Relaxed structures from a DFT study of these cases:
- a C dangling bond (backed by three Si) with added NH2 near the interface of SiO2 on the polar faces of 4H-SiC
- a C dangling bond (backed by three Si) near the interface of SiO2 on the polar faces of 4H-SiC

They can include metastable forms and reference structures, such as a clean host or a free molecule. Learned potentials proposed many of the starting structures, and made any amorphous part.

A periodic cell (C91H9NO63Si120, charge +1, net moment 1 μB), relaxed in HSE06:
284
Lattice="11.0972 0 0 -0.4268 11.089 0 -0.8096 0.6209 25.9901" pbc="T T T"
C 4.055 4.643 0.504
C 3.155 7.625 0.639
C 4.931 1.635 0.654
C 1.907 2.4 0.699
C 0.958 5.297 0.727
C 6.146 6.865 0.707
C 8.261 9.032 0.707
C 10.833 0.112 0.769
C 7.947 1.044 0.751
C 10.002 3.044 0.803
C 7.024 3.89 0.79
C 9.173 6.07 0.814
C 0.174 8.29 0.81
C 5.292 9.818 0.783
C 2.311 10.572 0.754
Si 2.746 5.86 1.191
Si 3.67 2.924 1.267
Si 5.735 5.138 1.309
Si 4.865 8.088 1.341
Si 7.019 10.323 1.285
Si 1.431 0.638 1.386
Si 6.591 2.178 1.375
Si 0.546 3.617 1.443
Si 8.721 4.327 1.411
Si 7.841 7.325 1.363
Si 1.885 8.821 1.355
Si 9.965 9.493 1.39
Si 4.028 11.046 1.373
Si 9.614 1.358 1.52
Si -0.243 6.593 1.455
C 2.741 5.846 3.13
C 6.584 2.155 3.25
C 3.611 2.904 3.167
C 5.718 5.116 3.201
C 7.866 7.323 3.239
C 4.868 8.076 3.22
C 1.896 8.812 3.235
C 7.023 10.315 3.196
C 4.026 11.04 3.244
C 1.46 0.684 3.251
C 9.592 1.389 3.344
C 0.613 3.609 3.283
C 8.727 4.36 3.273
C -0.231 6.575 3.298
C 9.99 9.525 3.263
Si 2.339 4.135 3.839
Si 4.441 6.347 3.834
Si 6.581 8.575 3.846
Si 6.162 0.431 3.874
Si 3.18 1.181 3.865
Si 0.196 1.893 3.939
Si 8.288 2.636 3.907
Si 5.306 3.393 3.859
Si 10.428 4.855 3.912
Si 7.428 5.601 3.867
Si 1.489 7.079 3.862
Si 9.57 7.809 3.901
Si 3.599 9.31 3.874
Si 0.609 10.03 3.886
Si 8.713 10.75 3.912
C 5.305 3.385 5.748
C 2.337 4.129 5.737
C 7.434 5.599 5.75
C 4.446 6.348 5.729
C 1.487 7.078 5.748
C 6.582 8.569 5.738
C 6.162 0.42 5.757
C 3.176 1.177 5.758
C 0.194 1.9 5.8
C 8.29 2.635 5.777
C 10.436 4.853 5.777
C 9.578 7.811 5.774
C 3.6 9.308 5.76
C 0.615 10.037 5.772
C 8.716 10.757 5.783
Si 1.476 0.672 6.413
Si 9.57 1.397 6.396
Si 6.578 2.14 6.387
Si 3.606 2.896 6.396
Si 0.634 3.632 6.392
Si 8.719 4.364 6.384
Si 5.722 5.116 6.369
Si 2.757 5.85 6.391
Si -0.222 6.584 6.38
Si 7.857 7.332 6.371
Si 4.878 8.071 6.378
Si 1.902 8.804 6.395
Si 10.004 9.536 6.407
Si 7.007 10.28 6.405
Si 4.03 11.03 6.398
C 5.721 5.117 8.244
C -0.216 6.587 8.248
C 7.856 7.338 8.238
C 1.475 0.675 8.293
C 9.572 1.395 8.26
C 6.575 2.131 8.261
C 3.608 2.89 8.286
C 0.641 3.633 8.26
C 8.726 4.362 8.252
C 2.754 5.847 8.28
C 4.881 8.069 8.266
C 1.902 8.803 8.279
C 10.007 9.541 8.283
C 7.009 10.285 8.289
C 4.029 11.026 8.287
Si 6.986 3.863 8.841
Si 9.158 6.121 8.83
Si 7.869 0.923 8.923
Si 4.878 1.656 8.947
Si 1.905 2.406 8.931
Si 10.036 3.11 8.855
Si 4.029 4.613 8.923
Si 1.048 5.351 8.917
Si 6.159 6.837 8.894
Si 3.184 7.571 8.921
Si 0.194 8.306 8.907
Si 8.292 9.051 8.909
Si 5.303 9.789 8.927
Si 2.327 10.528 8.921
Si -0.669 11.271 8.914
C 10.05 3.098 10.71
C 6.979 3.852 10.686
C 9.159 6.126 10.672
C 7.875 0.928 10.826
C 1.904 2.414 10.83
C 4.035 4.614 10.823
C 1.048 5.347 10.82
C 6.162 6.835 10.784
C 3.189 7.572 10.82
C 0.191 8.3 10.791
C 8.292 9.05 10.797
C 5.305 9.789 10.825
C 2.324 10.529 10.804
C -0.672 11.279 10.799
C 4.876 1.655 10.868
Si 8.729 4.359 11.094
Si 1.469 0.68 11.411
Si 5.768 5.097 11.391
Si -0.261 6.565 11.4
Si 7.879 7.304 11.39
Si 1.894 8.803 11.422
Si 10.011 9.547 11.398
Si 7.017 10.284 11.443
Si 9.584 1.431 11.458
Si 6.602 2.169 11.454
Si 3.598 2.906 11.504
Si 0.6 3.626 11.461
Si 2.761 5.848 11.457
Si 4.898 8.065 11.467
Si 4.019 11.003 11.484
C 8.737 4.341 12.815
C 1.474 0.681 13.265
C 5.816 5.085 13.267
C -0.287 6.535 13.296
C 7.899 7.272 13.281
C 1.876 8.799 13.293
C 10.015 9.561 13.263
C 7.018 10.284 13.327
C 9.581 1.456 13.429
C 6.619 2.181 13.381
C 0.562 3.63 13.41
C 2.783 5.863 13.357
C 4.918 8.059 13.404
C 4.018 10.984 13.403
C 3.58 2.926 13.46
Si 10.191 4.796 13.845
Si 7.636 5.439 13.791
Si 9.594 7.817 13.845
Si 8.354 2.885 13.874
Si 4.554 6.302 13.921
Si 1.419 7.075 13.895
Si 0.616 10.049 13.884
Si 8.727 10.778 13.929
Si 6.168 0.433 13.966
Si 3.159 1.151 13.962
Si 0.223 1.876 13.993
Si 5.347 3.419 13.96
Si 2.245 4.2 14.041
Si 6.663 8.53 13.961
Si 3.554 9.218 14.034
C 8.717 4.41 15.131
H 1.26 7.145 15.343
O 4.794 6.165 15.549
O 9.539 7.947 15.474
O 0.67 10.217 15.527
O 6.064 0.445 15.582
O 2.952 1.032 15.591
O 5.512 3.633 15.589
O 6.993 8.565 15.589
O 8.735 10.517 15.558
O 0.427 1.659 15.652
O 1.994 4.488 15.657
O 3.328 8.942 15.65
Si 8.488 9.007 16.123
Si 1.529 0.546 16.216
H 8.7 4.452 16.216
Si 5.186 4.918 16.516
Si 6.223 0.752 17.143
H 10.405 1.765 17.077
Si 2.403 5.142 17.089
O 2.444 6.755 17.086
Si 3.079 8.25 17.11
O 7.454 1.777 17.322
O 3.881 4.577 17.404
O 4.893 1.467 17.745
O 6.272 5.28 17.651
O 8.753 8.952 17.691
O 4.533 8.194 17.8
O 1.223 11.496 17.818
O 10.027 1.557 17.941
O 6.068 10.412 17.867
O 2.084 9.1 18.062
O 1.512 4.596 18.326
Si 8.615 2.163 18.373
O 8.72 3.783 18.508
Si 5.579 9.074 18.641
O 8.953 6.485 18.708
Si 8.39 7.991 18.93
Si 1.485 10.324 18.931
O 6.782 8.076 19.045
Si 4.561 2.223 19.14
Si 5.879 5.044 19.244
O 2.998 2.607 19.277
O 5.483 3.493 19.419
Si 8.695 5.079 19.478
Si 1.895 3.712 19.637
H 4.832 5.944 19.72
O 0.083 10.017 19.662
O 8.191 1.466 19.774
O 4.873 9.562 19.998
O 7.223 5.233 20.129
O 0.541 3.012 20.184
O 2.518 10.667 20.155
O 4.969 1.171 20.289
O 9.054 8.594 20.262
O 9.787 4.854 20.646
Si 4.064 10.773 20.664
Si -0.998 9.686 20.809
O 2.444 4.656 20.874
Si 8.692 1.162 21.266
Si -0.511 3.597 21.272
O 9.265 10.977 21.314
O 9.561 2.455 21.741
O 1.057 6.692 21.768
O -0.24 9.01 22.08
O 7.375 0.931 22.203
Si 1.658 5.241 22.159
O 4.519 10.695 22.224
O 0.419 4.207 22.488
Si 0.184 7.625 22.759
Si 5.642 11.535 23.046
O 9.957 6.78 23.211
O 2.507 5.457 23.536
O 5.279 1.602 23.829
O 8.813 4.461 24.136
O 1.121 7.878 24.064
O 4.11 3.695 24.248
O 2.7 1.519 24.341
O 9.712 2.025 24.343
O 5.092 5.991 24.31
O 3.908 8.15 24.287
O 6.658 8.253 24.292
O 2.339 10.075 24.332
O 6.17 10.665 24.296
O -0.005 11.317 24.346
O 8.713 10.353 24.352
Si 9.555 5.89 24.483
Si 3.703 5.18 24.606
Si 4.119 2.192 24.75
H 0.243 2.76 24.758
H 1.419 3.978 24.849
Si 5.309 7.515 24.83
Si 2.414 8.531 24.777
Si 7.3 9.672 24.842
Si 1.506 11.306 24.899
Si 9.607 11.608 24.9
Si 8.746 3.125 25.074
N 0.945 3.225 25.331
O -0.131 5.698 25.318
O 7.417 2.146 25.367
O 8.523 6.769 25.371
H 6.245 4.5 25.686
H -0.658 8.859 25.707
H 4.457 10.448 25.68

A periodic cell (C91H9NO63Si120), relaxed in HSE06:
284
Lattice="11.0972 0 0 -0.4268 11.089 0 -0.8096 0.6209 25.9901" pbc="T T T"
C 4.049 4.628 0.511
C 3.153 7.605 0.644
C 4.934 1.625 0.654
C 1.873 2.402 0.736
C 6.146 6.849 0.714
C 8.26 9.02 0.711
C 10.841 0.107 0.753
C 7.951 1.044 0.757
C 10.009 3.035 0.798
C 7.021 3.881 0.8
C 0.95 5.298 0.755
C 9.168 6.055 0.816
C 0.172 8.279 0.816
C 5.295 9.805 0.783
C 2.309 10.551 0.76
Si 3.626 2.894 1.247
Si 2.739 5.839 1.194
Si 5.726 5.119 1.308
Si 4.865 8.074 1.338
Si 7.024 10.32 1.278
Si 1.445 0.664 1.373
Si 6.589 2.168 1.377
Si 0.585 3.569 1.43
Si 8.729 4.304 1.401
Si 7.842 7.313 1.364
Si 1.884 8.809 1.353
Si 9.972 9.495 1.378
Si 4.027 11.034 1.365
Si 9.627 1.355 1.507
Si -0.243 6.58 1.458
C 2.742 5.835 3.139
C 3.615 2.892 3.175
C 5.718 5.105 3.206
C 7.866 7.314 3.244
C 4.868 8.066 3.222
C 1.896 8.8 3.238
C 7.025 10.307 3.197
C 4.027 11.029 3.244
C 1.464 0.668 3.257
C 9.598 1.381 3.342
C 6.584 2.147 3.257
C 0.61 3.609 3.292
C 8.728 4.349 3.274
C -0.237 6.569 3.305
C 9.991 9.519 3.261
Si 2.337 4.119 3.835
Si 4.44 6.336 3.832
Si 6.582 8.567 3.84
Si 6.162 0.422 3.868
Si 3.179 1.173 3.859
Si 0.204 1.888 3.929
Si 8.292 2.626 3.899
Si 5.302 3.382 3.857
Si 10.432 4.842 3.908
Si 7.429 5.588 3.861
Si 1.487 7.067 3.858
Si 9.57 7.804 3.896
Si 3.599 9.301 3.868
Si 0.611 10.024 3.88
Si 8.717 10.745 3.903
C 2.339 4.121 5.742
C 4.447 6.34 5.733
C 6.582 8.562 5.738
C 6.163 0.412 5.758
C 3.178 1.168 5.761
C 0.196 1.892 5.801
C 8.292 2.627 5.777
C 5.307 3.377 5.753
C 10.436 4.846 5.781
C 7.436 5.591 5.751
C 1.487 7.069 5.751
C 9.577 7.806 5.775
C 3.601 9.3 5.761
C 0.615 10.027 5.774
C 8.717 10.75 5.782
Si 1.477 0.664 6.406
Si 9.573 1.39 6.389
Si 6.58 2.133 6.381
Si 3.608 2.888 6.392
Si 0.635 3.624 6.385
Si 8.721 4.357 6.378
Si 5.723 5.108 6.365
Si 2.757 5.841 6.387
Si -0.222 6.576 6.375
Si 7.857 7.325 6.364
Si 4.878 8.064 6.373
Si 1.901 8.795 6.39
Si 10.005 9.529 6.401
Si 7.009 10.273 6.398
Si 4.031 11.022 6.393
C 5.722 5.111 8.245
C -0.216 6.581 8.248
C 7.857 7.332 8.238
C 1.476 0.668 8.294
C 9.573 1.389 8.259
C 6.577 2.124 8.261
C 3.61 2.883 8.288
C 0.641 3.626 8.26
C 8.726 4.355 8.253
C 2.755 5.84 8.282
C 4.882 8.063 8.266
C 1.903 8.796 8.279
C 10.008 9.534 8.283
C 7.01 10.278 8.288
C 4.031 11.019 8.287
Si 10.037 3.104 8.85
Si 6.987 3.856 8.837
Si 9.159 6.114 8.825
Si 7.871 0.916 8.917
Si 4.879 1.65 8.941
Si 1.907 2.399 8.926
Si 4.03 4.607 8.918
Si 1.049 5.345 8.912
Si 6.16 6.831 8.889
Si 3.185 7.565 8.916
Si 0.195 8.3 8.902
Si 8.293 9.045 8.903
Si 5.305 9.783 8.922
Si 2.329 10.521 8.916
Si -0.667 11.265 8.909
C 10.051 3.092 10.708
C 6.98 3.847 10.685
C 9.16 6.121 10.671
C 7.876 0.922 10.825
C 1.906 2.409 10.83
C 4.036 4.608 10.822
C 1.05 5.342 10.819
C 6.163 6.83 10.783
C 3.191 7.567 10.82
C 0.192 8.294 10.79
C 8.293 9.045 10.796
C 5.307 9.784 10.824
C 2.326 10.523 10.803
C -0.67 11.274 10.798
C 4.878 1.649 10.867
Si 8.73 4.354 11.09
Si 1.47 0.675 11.407
Si 6.604 2.164 11.45
Si 5.769 5.092 11.386
Si -0.26 6.56 11.396
Si 7.88 7.298 11.386
Si 1.895 8.799 11.418
Si 10.012 9.542 11.394
Si 7.018 10.279 11.438
Si 9.585 1.425 11.453
Si 3.599 2.9 11.499
Si 0.602 3.621 11.456
Si 2.763 5.843 11.451
Si 4.899 8.06 11.462
Si 4.02 10.998 11.479
C 8.739 4.337 12.812
C 1.476 0.677 13.263
C 5.817 5.081 13.264
C -0.286 6.531 13.295
C 7.9 7.268 13.28
C 1.877 8.795 13.292
C 10.016 9.557 13.261
C 7.019 10.28 13.325
C 9.583 1.453 13.427
C 6.62 2.178 13.379
C 0.563 3.626 13.407
C 2.785 5.859 13.354
C 4.919 8.056 13.402
C 4.019 10.98 13.401
C 3.582 2.921 13.459
Si 10.193 4.791 13.841
Si 7.638 5.435 13.787
Si 9.595 7.813 13.842
Si 8.355 2.881 13.871
Si 4.556 6.298 13.916
Si 1.421 7.07 13.891
Si 0.617 10.045 13.882
Si 8.729 10.775 13.924
Si 6.169 0.43 13.963
Si 3.161 1.147 13.959
Si 0.225 1.873 13.99
Si 5.348 3.415 13.957
Si 2.247 4.197 14.037
Si 6.664 8.526 13.957
Si 3.556 9.215 14.031
C 8.719 4.406 15.128
H 1.262 7.139 15.339
O 4.799 6.165 15.544
O 9.539 7.944 15.472
O 0.669 10.214 15.526
O 6.065 0.444 15.579
O 2.953 1.026 15.589
O 0.431 1.658 15.649
O 5.514 3.632 15.586
O 6.993 8.563 15.586
O 3.33 8.945 15.649
O 8.736 10.514 15.553
O 1.997 4.49 15.651
Si 8.488 9.005 16.119
Si 1.53 0.543 16.216
H 8.701 4.447 16.213
Si 5.191 4.918 16.512
Si 6.227 0.756 17.141
H 10.408 1.781 17.07
Si 2.407 5.145 17.083
O 2.45 6.759 17.079
Si 3.082 8.254 17.109
O 7.459 1.782 17.312
O 3.884 4.58 17.398
O 6.277 5.282 17.644
O 4.896 1.471 17.74
O 8.753 8.956 17.686
O 4.536 8.201 17.797
O 1.226 11.493 17.817
O 10.029 1.562 17.93
O 6.071 10.416 17.864
O 2.086 9.102 18.062
O 1.512 4.602 18.313
Si 8.617 2.164 18.371
O 8.72 3.786 18.502
Si 5.58 9.082 18.642
O 8.95 6.492 18.695
Si 8.392 7.998 18.929
Si 1.487 10.324 18.938
O 6.782 8.081 19.041
Si 4.563 2.227 19.137
Si 5.887 5.046 19.24
O 3.004 2.621 19.266
O 5.493 3.493 19.408
Si 8.704 5.085 19.47
Si 1.9 3.727 19.634
H 4.839 5.944 19.713
O 0.084 10.016 19.664
O 8.19 1.455 19.76
O 4.873 9.569 19.996
O 7.231 5.238 20.122
O 0.549 3.021 20.171
O 2.522 10.669 20.157
O 4.966 1.176 20.284
O 9.052 8.604 20.256
O 9.807 4.874 20.624
Si 4.068 10.779 20.674
Si -0.998 9.692 20.817
O 2.451 4.682 20.853
Si 8.694 1.174 21.263
Si -0.498 3.615 21.265
O 9.27 10.99 21.307
O 9.555 2.481 21.694
O 1.04 6.704 21.752
O -0.249 9.008 22.08
O 7.368 0.936 22.176
Si 1.669 5.264 22.152
O 4.53 10.703 22.227
O 0.436 4.224 22.464
Si 0.17 7.62 22.764
Si 5.659 11.541 23.056
O 9.94 6.779 23.21
O 2.54 5.51 23.495
O 5.293 1.608 23.83
O 8.863 4.435 24.126
O 1.117 7.873 24.055
O 9.558 1.902 24.231
O 4.05 3.671 24.226
O 2.728 1.458 24.334
O 5.082 5.954 24.334
O 3.907 8.119 24.29
O 6.641 8.24 24.292
O 2.351 10.043 24.337
O 6.206 10.665 24.286
O 0.005 11.278 24.332
O 8.749 10.277 24.367
Si 9.548 5.884 24.491
Si 3.669 5.159 24.613
H 1.383 2.661 24.675
Si 4.124 2.179 24.757
Si 5.306 7.483 24.839
Si 2.414 8.501 24.782
Si 7.315 9.647 24.844
Si 1.505 11.265 24.907
Si 9.613 11.593 24.875
H 0.757 4.137 24.995
Si 8.801 3.083 25.055
N 0.78 3.174 25.296
O -0.141 5.786 25.326
O 7.399 2.181 25.389
O 8.476 6.732 25.366
H 6.244 4.481 25.697
H -0.659 8.847 25.713
H 4.458 10.432 25.68

A periodic cell (C91H9NO63Si120), relaxed in HSE06:
284
Lattice="11.0972 0 0 -0.4268 11.089 0 -0.8096 0.6209 25.9901" pbc="T T T"
C 4.05 4.629 0.526
C 4.921 1.635 0.647
C 3.15 7.607 0.646
C 1.883 2.417 0.749
C 6.144 6.859 0.719
C 8.261 9.028 0.712
C 2.312 10.557 0.75
C 10.839 0.114 0.766
C 7.948 1.045 0.757
C 10.001 3.049 0.803
C 7.02 3.889 0.798
C 0.943 5.303 0.752
C 9.164 6.07 0.823
C 0.17 8.288 0.816
C 5.291 9.811 0.784
Si 2.738 5.841 1.194
Si 3.626 2.899 1.264
Si 5.723 5.128 1.311
Si 4.862 8.081 1.34
Si 1.884 8.817 1.35
Si 7.02 10.324 1.281
Si 1.453 0.676 1.36
Si 6.58 2.175 1.369
Si 0.583 3.576 1.428
Si 8.723 4.319 1.407
Si 7.837 7.324 1.369
Si 9.97 9.502 1.383
Si 4.025 11.044 1.361
Si 9.622 1.363 1.512
Si -0.245 6.589 1.459
C 2.74 5.842 3.14
C 1.467 0.683 3.248
C 3.624 2.903 3.19
C 5.72 5.115 3.211
C 7.865 7.325 3.248
C 4.867 8.074 3.224
C 1.896 8.809 3.236
C 7.024 10.314 3.199
C 4.027 11.038 3.243
C 9.597 1.39 3.344
C 6.585 2.154 3.252
C 0.611 3.616 3.291
C 8.728 4.36 3.277
C -0.236 6.578 3.306
C 9.991 9.527 3.264
Si 2.339 4.127 3.839
Si 4.44 6.344 3.833
Si 6.58 8.575 3.843
Si 6.162 0.431 3.868
Si 3.182 1.184 3.861
Si 0.205 1.897 3.929
Si 8.291 2.635 3.9
Si 5.307 3.392 3.863
Si 10.434 4.85 3.909
Si 7.429 5.599 3.865
Si 1.487 7.076 3.859
Si 9.571 7.812 3.899
Si 3.598 9.311 3.868
Si 0.613 10.036 3.876
Si 8.716 10.754 3.905
C 2.339 4.129 5.745
C 4.447 6.347 5.735
C 6.582 8.57 5.741
C 6.163 0.42 5.759
C 3.178 1.176 5.764
C 0.197 1.899 5.801
C 8.292 2.635 5.778
C 5.31 3.386 5.758
C 10.436 4.854 5.782
C 7.436 5.6 5.754
C 1.487 7.078 5.752
C 9.578 7.814 5.778
C 3.601 9.308 5.762
C 0.616 10.037 5.772
C 8.716 10.758 5.784
Si 1.478 0.672 6.408
Si 9.574 1.398 6.39
Si 6.581 2.14 6.384
Si 3.609 2.896 6.393
Si 0.635 3.632 6.387
Si 8.721 4.365 6.38
Si 5.724 5.116 6.368
Si 2.757 5.849 6.389
Si -0.222 6.584 6.377
Si 7.858 7.333 6.367
Si 4.878 8.071 6.375
Si 1.901 8.804 6.39
Si 10.005 9.538 6.401
Si 7.008 10.281 6.4
Si 4.031 11.03 6.394
C 5.722 5.118 8.249
C 7.857 7.339 8.241
C 1.476 0.675 8.295
C 9.573 1.396 8.26
C 6.577 2.13 8.265
C 3.61 2.89 8.29
C 0.641 3.633 8.262
C 8.726 4.362 8.255
C 2.755 5.848 8.284
C -0.216 6.588 8.25
C 4.882 8.07 8.268
C 1.903 8.803 8.28
C 10.008 9.542 8.284
C 7.01 10.286 8.29
C 4.031 11.026 8.289
Si 6.987 3.863 8.839
Si 9.159 6.121 8.828
Si 7.871 0.923 8.92
Si 4.879 1.657 8.944
Si 1.907 2.406 8.928
Si 10.037 3.11 8.852
Si 4.03 4.614 8.921
Si 1.049 5.352 8.914
Si 6.16 6.838 8.892
Si 3.184 7.572 8.918
Si 0.195 8.307 8.904
Si 8.293 9.052 8.905
Si 5.304 9.79 8.925
Si 2.328 10.528 8.918
Si -0.667 11.272 8.911
C 10.05 3.098 10.711
C 6.98 3.853 10.688
C 9.16 6.127 10.674
C 7.876 0.928 10.827
C 1.905 2.415 10.832
C 4.035 4.614 10.825
C 1.049 5.348 10.821
C 6.163 6.836 10.786
C 3.19 7.574 10.822
C 0.192 8.301 10.792
C 8.293 9.051 10.798
C 5.306 9.79 10.827
C 2.325 10.53 10.805
C -0.671 11.28 10.8
C 4.877 1.655 10.87
Si 8.73 4.359 11.092
Si 1.47 0.681 11.409
Si 5.769 5.098 11.389
Si -0.26 6.566 11.398
Si 7.88 7.305 11.388
Si 1.895 8.805 11.42
Si 10.011 9.548 11.396
Si 7.018 10.285 11.441
Si 9.585 1.431 11.456
Si 6.603 2.169 11.453
Si 3.599 2.906 11.502
Si 0.601 3.627 11.459
Si 2.762 5.849 11.454
Si 4.899 8.066 11.465
Si 4.02 11.003 11.482
C 8.738 4.343 12.815
C 1.475 0.682 13.265
C 5.816 5.086 13.267
C -0.287 6.536 13.297
C 7.899 7.273 13.282
C 1.877 8.801 13.294
C 10.015 9.562 13.264
C 7.018 10.285 13.328
C 9.581 1.457 13.43
C 6.619 2.182 13.383
C 0.562 3.631 13.41
C 2.783 5.864 13.356
C 4.918 8.06 13.405
C 4.018 10.985 13.404
C 3.581 2.926 13.462
Si 10.192 4.797 13.844
Si 7.637 5.441 13.79
Si 9.594 7.818 13.844
Si 8.355 2.886 13.874
Si 4.554 6.303 13.919
Si 1.42 7.076 13.894
Si 0.616 10.05 13.884
Si 8.728 10.779 13.928
Si 6.169 0.434 13.966
Si 3.159 1.152 13.963
Si 0.224 1.877 13.993
Si 5.348 3.42 13.96
Si 2.245 4.202 14.039
Si 6.663 8.531 13.959
Si 3.555 9.22 14.034
C 8.718 4.412 15.131
H 1.26 7.146 15.341
O 4.795 6.168 15.547
O 9.538 7.947 15.474
O 0.669 10.218 15.528
O 6.066 0.446 15.582
O 2.951 1.03 15.592
O 5.513 3.636 15.589
O 6.992 8.566 15.589
O 8.735 10.516 15.558
O 0.428 1.661 15.652
O 1.993 4.493 15.654
O 3.33 8.945 15.652
Si 8.487 9.006 16.123
Si 1.527 0.546 16.219
H 8.701 4.452 16.216
Si 5.186 4.922 16.515
Si 6.221 0.756 17.145
H 10.402 1.779 17.071
Si 2.402 5.146 17.087
O 2.446 6.76 17.085
Si 3.08 8.254 17.113
O 7.452 1.781 17.322
O 3.879 4.58 17.4
O 6.27 5.286 17.649
O 4.888 1.473 17.738
O 8.751 8.952 17.69
O 4.533 8.2 17.803
O 1.221 11.494 17.82
O 10.023 1.56 17.932
O 6.064 10.417 17.87
O 2.084 9.104 18.064
O 1.506 4.599 18.317
Si 8.613 2.163 18.377
O 8.715 3.784 18.508
Si 5.575 9.082 18.65
O 8.945 6.487 18.705
Si 8.389 7.995 18.935
Si 1.485 10.325 18.939
O 6.78 8.084 19.049
Si 4.554 2.227 19.136
Si 5.877 5.047 19.244
O 2.993 2.614 19.266
O 5.48 3.496 19.409
Si 8.694 5.08 19.48
Si 1.889 3.721 19.636
H 4.83 5.947 19.718
O 0.084 10.012 19.667
O 8.192 1.456 19.77
O 4.868 9.569 20.003
O 7.22 5.235 20.128
O 0.535 3.017 20.173
O 2.519 10.672 20.157
O 4.966 1.176 20.28
O 9.055 8.597 20.262
O 9.789 4.86 20.64
Si 4.064 10.783 20.677
Si -0.995 9.684 20.822
O 2.44 4.669 20.859
Si 8.693 1.163 21.27
Si -0.507 3.604 21.275
O 9.27 10.98 21.311
O 9.556 2.464 21.72
O 1.026 6.684 21.752
O -0.243 9.003 22.087
O 7.373 0.928 22.192
Si 1.664 5.249 22.162
O 4.522 10.713 22.23
O 0.427 4.21 22.477
Si 0.167 7.608 22.765
Si 5.649 11.547 23.063
O 9.924 6.783 23.207
O 2.544 5.51 23.491
O 5.308 1.62 23.843
O 8.814 4.461 24.136
O 1.109 7.834 24.066
O 4.113 3.684 24.208
O 2.764 1.417 24.288
O 9.681 2.005 24.309
O 5.063 5.965 24.349
O 3.905 8.14 24.294
O 6.64 8.247 24.297
O 2.301 10.016 24.317
O 6.183 10.66 24.292
O 0.001 11.323 24.342
O 8.724 10.339 24.363
Si 9.525 5.901 24.492
Si 3.655 5.141 24.622
Si 4.107 2.192 24.741
H 0.904 2.594 24.663
Si 5.298 7.491 24.842
Si 2.403 8.487 24.782
Si 7.305 9.661 24.847
Si 1.515 11.27 24.894
Si 9.611 11.621 24.897
H 0.711 4.168 25.023
Si 8.77 3.117 25.073
N 1.192 3.322 25.294
O -0.166 5.756 25.325
O 7.423 2.15 25.378
O 8.479 6.768 25.374
H 6.236 4.5 25.695
H -0.663 8.856 25.712
H 4.455 10.438 25.681
